Relaxed surfaces of TaCu3Te4 (P-43m)

Miller indices refer to the conventional cell with roughly a = 6.0 Å. A slab's termination, or an adsorbate's site, needn't be the most stable one. Unless it was free, the lattice is the bulk crystal's, which may come from another functional.

A (310) slab (18 Cu, 6 Ta and 24 Te atoms), relaxed in r2SCAN with the first 20 atoms held:
48
Lattice="5.9618 0 0 0 18.8527 0 0 0 28.1934" pbc="T T F"
Te 4.433 1.837 12.187
Cu 0 6.598 12.211
Te 4.433 11.36 12.236
Cu 0 16.025 12.211
Te 1.529 17.934 13.106
Ta 0 3.771 13.154
Cu 2.981 3.771 13.154
Te 1.529 8.46 13.202
Cu 0 0.943 14.097
Te 4.433 5.704 14.121
Cu 0 10.369 14.097
Te 4.433 15.034 14.073
Te 1.529 12.278 14.991
Ta 0 16.967 15.039
Cu 2.981 16.967 15.039
Te 1.529 2.804 15.088
Te 4.433 0.048 16.006
Cu 0 4.713 15.982
Te 4.433 9.378 15.958
Cu 0 14.14 15.982
Te 1.551 16.06 7.551
Te 4.481 13.218 8.403
Cu 0.054 8.658 8.794
Te 1.581 10.524 9.35
Ta 0.047 15.125 9.405
Cu 3.019 15.099 9.448
Te 4.412 7.469 10.275
Cu 5.921 12.333 10.344
Te 4.479 17.064 10.362
Cu 0.106 2.89 10.661
Te 1.592 4.789 11.197
Cu 2.984 9.432 11.259
Ta 0.011 9.463 11.284
Te 1.555 14.109 11.388
Te 1.538 6.638 16.852
Ta 0.007 11.313 16.948
Cu 2.983 11.319 16.938
Te 1.602 15.928 16.99
Cu 0.073 17.784 17.537
Te 4.394 3.704 17.801
Cu 0.017 8.506 17.862
Te 4.469 13.224 17.921
Ta 0 5.712 18.801
Cu 2.989 5.683 18.801
Te 1.509 10.38 18.87
Cu 0.138 3.199 19.534
Te 4.461 7.595 19.77
Te 1.551 4.785 20.783
